Relaxed structures: Im-3m Na(110) on I-42d CuAlSe2(101)

8 cells of Na(110) on 3 of CuAlSe2(101), with [1-1-2] along [1-3-1]; the film is strained by +4.3% and −0.1% in the plane and −0.8% along its normal. The learned potential PET-MAD placed the film on the substrate, for up to three pairs of terminations. DFT then relaxed up to 6 Å on each side of the interface, with the rest of the substrate held and the rest of the film rigid, and the same atoms of each slab alone.

The interface (Al30Cu30Na32Se60), relaxed in r2SCAN+rVV10:
152
Lattice="8.3629 6.1718 0 -8.3629 6.1718 0 0 0 48" pbc="T T F"
Se -1.771 1.655 6.827
Se -4.559 7.827 6.827
Se 1.016 7.827 6.827
Cu -0.116 0.36 7.612
Cu -2.904 6.532 7.612
Cu 2.671 6.532 7.612
Cu -0.342 2.908 8.164
Cu -3.129 9.079 8.164
Cu 2.446 9.079 8.164
Se -6.841 5.214 8.453
Se -1.266 5.214 8.453
Se 4.31 5.214 8.453
Al -5.476 7.189 8.905
Al 0.099 7.189 8.905
Al 5.674 7.189 8.905
Se 1.459 2.843 9.666
Se -1.329 9.015 9.666
Se 4.247 9.015 9.666
Al -2.781 4.758 10.259
Al 2.794 4.758 10.259
Al 0.006 10.93 10.259
Se -4.184 6.59 10.876
Se 1.391 6.591 10.876
Se 6.966 6.59 10.876
Cu 0 2.277 11.494
Cu -2.788 8.448 11.494
Cu 2.787 8.448 11.494
Se -1.405 4.128 12.123
Se 4.17 4.128 12.123
Se 1.382 10.3 12.123
Cu -5.575 5.986 12.745
Cu 0 5.986 12.745
Cu 5.575 5.986 12.745
Se 1.394 1.677 13.377
Se -1.394 7.849 13.377
Se 4.181 7.849 13.377
Al -2.788 3.53 13.989
Al 2.788 3.53 13.989
Al 0 9.701 13.989
Se -4.17 5.387 14.61
Se 1.405 5.387 14.61
Se 6.98 5.387 14.61
Al 0 1.073 15.232
Al -2.788 7.245 15.232
Al 2.788 7.245 15.232
Se -1.394 2.926 15.844
Se -4.181 9.098 15.844
Se 1.394 9.098 15.844
Cu -5.575 4.789 16.476
Cu 0 4.789 16.476
Cu 5.575 4.789 16.476
Se -6.981 6.646 17.098
Se -1.405 6.646 17.098
Se 4.17 6.646 17.098
Cu -2.788 2.333 17.719
Cu 2.788 2.333 17.719
Cu 0 8.504 17.719
Se -4.181 4.195 18.351
Se 1.394 4.195 18.351
Se -1.394 10.367 18.351
Al -2.788 6.048 18.963
Al 2.788 6.048 18.963
Al 0 12.22 18.963
Se -1.382 1.734 19.585
Se -4.17 7.906 19.585
Se 1.405 7.906 19.585
Al 0 3.592 20.206
Al -2.788 9.763 20.206
Al 2.788 9.763 20.206
Se -6.969 5.444 20.818
Se -1.394 5.444 20.818
Se 4.181 5.444 20.818
Cu -5.575 7.307 21.45
Cu 0 7.307 21.45
Cu 5.575 7.307 21.45
Se 1.382 2.993 22.072
Se -1.405 9.165 22.072
Se 4.17 9.165 22.072
Cu -2.788 4.851 22.693
Cu 2.788 4.851 22.693
Cu 0 11.023 22.693
Se -4.181 6.714 23.325
Se 1.394 6.714 23.325
Se 6.969 6.714 23.325
Al 0 2.394 23.937
Al -2.788 8.566 23.937
Al 2.788 8.566 23.937
Se -1.382 4.252 24.559
Se 4.193 4.252 24.559
Se 1.405 10.424 24.559
Al -5.575 6.11 25.18
Al 0 6.11 25.18
Al 5.575 6.11 25.18
Se 1.417 1.81 25.782
Se -1.427 7.928 25.804
Se 4.19 7.963 25.781
Cu 2.738 3.73 26.428
Cu -0.065 9.809 26.36
Cu -2.777 3.657 26.532
Se 6.983 5.543 27.017
Se -4.203 5.558 27.064
Se 1.416 5.629 27.074
Cu 0.136 1.131 27.693
Cu -2.726 7.37 27.779
Cu 2.856 7.549 27.808
Se -4.214 9.2 28.232
Se -1.21 3.056 28.301
Se 1.27 9.285 28.267
Al -3.579 2.773 28.791
Al 5.566 4.83 28.808
Al -5.693 4.952 28.883
Al 0.052 5.018 28.978
Se 4.286 6.716 29.649
Se -6.904 6.834 29.65
Se -1.385 6.792 29.695
Al 3.159 2.366 30.4
Al 0.2 8.594 30.426
Se -4.232 4.181 30.613
Na -1.225 1.252 30.714
Se -1.469 10.551 30.719
Se 1.446 4.25 30.756
Na 2.818 8.146 32.001
Na 4.063 5.01 32.109
Na 0.959 11.177 32.155
Na -2.466 8.482 32.328
Na -0.175 5.912 32.431
Na -4.247 6.061 32.708
Na 1.654 2.466 33.07
Na 6.254 5.988 35.102
Na 0.049 8.92 35.161
Na 4.1 9.144 35.309
Na 2.157 5.888 35.373
Na -6.454 6.019 35.534
Na -2.149 6.109 35.531
Na -4.167 9.039 35.502
Na -0.352 2.988 35.56
Na -2.182 2.923 38.269
Na 2 2.923 38.269
Na -4.272 6.009 38.269
Na -0.091 6.009 38.269
Na 4.091 6.009 38.269
Na -2.182 9.095 38.269
Na 2 9.095 38.269
Na -0.091 12.181 38.269
Na -0.091 2.927 41.2
Na -6.363 6.013 41.2
Na -2.181 6.013 41.2
Na 2 6.013 41.2
Na 6.182 6.013 41.2
Na -4.272 9.099 41.2
Na -0.091 9.099 41.2
Na 4.091 9.099 41.2

The strained slab of Im-3m Na(110) alone (Na32), relaxed in r2SCAN+rVV10:
32
Lattice="8.3629 6.1718 0 -8.3629 6.1718 0 0 0 22.4" pbc="T T F"
Na -2.186 2.933 6.822
Na 1.997 2.928 6.817
Na -4.264 6.017 6.827
Na -0.101 6.021 6.819
Na 4.078 6.016 6.827
Na -2.188 9.104 6.814
Na 2.003 9.104 6.831
Na -0.088 12.185 6.823
Na -0.093 2.925 9.714
Na -6.366 6 9.716
Na -2.184 6.013 9.716
Na 1.988 6.014 9.714
Na 6.179 6.013 9.712
Na -4.28 9.089 9.716
Na -0.111 9.101 9.713
Na 4.091 9.101 9.725
Na -2.185 2.923 12.655
Na 1.996 2.923 12.655
Na -4.276 6.009 12.655
Na -0.094 6.009 12.655
Na 4.087 6.009 12.655
Na -2.185 9.095 12.655
Na 1.996 9.095 12.655
Na -0.095 12.181 12.655
Na -0.094 2.927 15.586
Na -6.366 6.013 15.586
Na -2.185 6.013 15.586
Na 1.996 6.013 15.586
Na 6.178 6.013 15.586
Na -4.276 9.099 15.586
Na -0.094 9.099 15.586
Na 4.087 9.099 15.586

The interface (Al30Cu30Na32Se60), relaxed in r2SCAN+rVV10:
152
Lattice="8.3629 6.1718 0 -8.3629 6.1718 0 0 0 48" pbc="T T F"
Se -6.954 5.327 6.855
Se -1.378 5.327 6.855
Se 4.197 5.327 6.855
Se 1.351 2.928 7.815
Se -1.437 9.099 7.815
Se 4.138 9.099 7.815
Al -6.021 7.01 8.102
Al -0.446 7.01 8.102
Al 5.13 7.01 8.102
Al -2.78 4.652 8.602
Al 2.795 4.652 8.602
Al 0.007 10.823 8.602
Se -4.081 6.588 9.357
Se 1.495 6.588 9.357
Se 7.07 6.588 9.357
Cu 0.175 2.303 9.797
Cu -2.612 8.474 9.797
Cu 2.963 8.474 9.797
Se -1.405 4.068 10.511
Se 4.17 4.068 10.511
Se 1.383 10.24 10.511
Cu -5.617 5.962 11.087
Cu -0.042 5.962 11.087
Cu 5.533 5.962 11.087
Se 1.403 1.677 11.783
Se -1.385 7.849 11.783
Se 4.191 7.849 11.783
Al -2.788 3.53 12.379
Al 2.788 3.53 12.379
Al 0 9.701 12.379
Se -4.17 5.387 13.001
Se 1.405 5.387 13.001
Se 6.98 5.387 13.001
Al 0 1.073 13.623
Al -2.788 7.245 13.623
Al 2.788 7.245 13.623
Se -1.394 2.926 14.234
Se -4.181 9.098 14.234
Se 1.394 9.098 14.234
Cu -5.575 4.789 14.866
Cu 0 4.789 14.866
Cu 5.575 4.789 14.866
Se -6.981 6.646 15.488
Se -1.405 6.646 15.488
Se 4.17 6.646 15.488
Cu -2.788 2.333 16.11
Cu 2.788 2.333 16.11
Cu 0 8.504 16.11
Se -4.181 4.195 16.742
Se 1.394 4.195 16.742
Se -1.394 10.367 16.742
Al -2.788 6.048 17.353
Al 2.788 6.048 17.353
Al 0 12.22 17.353
Se -1.382 1.734 17.975
Se -4.17 7.906 17.975
Se 1.405 7.906 17.975
Al 0 3.592 18.597
Al -2.788 9.763 18.597
Al 2.788 9.763 18.597
Se -6.969 5.444 19.209
Se -1.394 5.444 19.209
Se 4.181 5.444 19.209
Cu -5.575 7.307 19.84
Cu 0 7.307 19.84
Cu 5.575 7.307 19.84
Se 1.382 2.993 20.462
Se -1.405 9.165 20.462
Se 4.17 9.165 20.462
Cu -2.788 4.851 21.084
Cu 2.788 4.851 21.084
Cu 0 11.023 21.084
Se -4.181 6.714 21.716
Se 1.394 6.714 21.716
Se 6.969 6.714 21.716
Al 0 2.394 22.328
Al -2.788 8.566 22.328
Al 2.788 8.566 22.328
Se -1.382 4.252 22.949
Se 4.193 4.252 22.949
Se 1.405 10.424 22.949
Al -5.575 6.11 23.571
Al 0 6.11 23.571
Al 5.575 6.11 23.571
Se 1.394 1.791 24.183
Se -1.394 7.962 24.183
Se 4.181 7.962 24.183
Cu -2.788 3.654 24.815
Cu 2.788 3.654 24.815
Cu 0 9.825 24.815
Se -4.193 5.511 25.436
Se 1.382 5.511 25.436
Se 6.958 5.511 25.436
Cu 2.779 7.377 26.044
Cu 0 1.189 26.079
Cu -2.775 7.351 26.081
Se -4.136 9.253 26.648
Se -1.437 3.027 26.7
Se 1.397 9.249 26.666
Al -5.545 4.883 27.303
Al -0.016 4.863 27.262
Al 5.566 4.955 27.32
Se -6.829 6.828 27.872
Se -1.298 6.791 27.908
Se 4.103 6.756 27.927
Al -2.849 2.41 28.561
Al 2.943 2.5 28.578
Al 0.087 8.685 28.59
Se 1.469 4.368 29.114
Se -4.199 4.307 29.217
Se -1.396 10.525 29.195
Cu -0.25 0.309 29.298
Cu -3.092 6.419 29.365
Cu 0.107 2.829 30.153
Cu 3.066 6.354 30.264
Se -1.771 1.619 30.546
Cu 4.495 4.486 30.515
Se 1.257 8.06 30.527
Se -4.179 8.169 30.517
Cu 3.635 8.757 31.049
Na -0.391 5.841 31.152
Na -4.576 5.706 32.024
Na -1.672 9.149 31.958
Na 2.318 3.704 32.243
Na 0.196 0.401 32.491
Na 4.632 6.477 32.633
Na -2.193 3.416 32.718
Na 1.833 9.192 33.089
Na -1.826 6.42 34.97
Na 0.238 3.306 35.289
Na 4.423 3.391 35.26
Na -6.096 6.432 35.341
Na 2.135 6.385 35.367
Na -4.092 3.367 35.453
Na 6.439 6.556 35.531
Na -0.145 9.755 35.532
Na 0.115 0.257 38.216
Na -1.976 3.342 38.216
Na 2.206 3.342 38.216
Na -4.067 6.428 38.216
Na 0.115 6.428 38.216
Na 4.296 6.428 38.216
Na -1.976 9.514 38.216
Na 2.206 9.514 38.216
Na -4.066 3.346 41.147
Na 0.115 3.346 41.147
Na 4.297 3.346 41.147
Na -6.157 6.432 41.147
Na -1.976 6.432 41.147
Na 2.206 6.432 41.147
Na 6.387 6.432 41.147
Na 0.115 9.518 41.147
